Relaxed structures: CaS2C2O6F6

In CaS2C2O6F6, every F atom was replaced by H, Cl or Br. Each began in the structure of CaS2C2O6F6, and the atoms and the lattice relaxed within its symmetry.

CaS2C2O6F6 (R-3), relaxed in rev-vdW-DF2 (VASP):
{"group": "R-3", "cell": {"a": 5.242, "c": 31.657}, "sites": [["C", "6c", 0, 0, 0.2189], ["Ca", "3a", 0, 0, 0], ["F", "18f", 0.0317, 0.2569, 0.2047], ["O", "18f", 0.0217, 0.2804, 0.7109], ["S", "6c", 0, 0, 0.2776]]}

CaS2C2O6H6 (R-3), held on the lattice of CaS2C2O6F6, relaxed in rev-vdW-DF2 (VASP):
{"group": "R-3", "cell": {"a": 5.243, "c": 31.647}, "sites": [["C", "6c", 0, 0, 0.2188], ["Ca", "3a", 0, 0, 0], ["H", "18f", 0.0226, 0.2096, 0.2081], ["O", "18f", 0.0289, 0.2832, 0.7123], ["S", "6c", 0, 0, 0.2752]]}
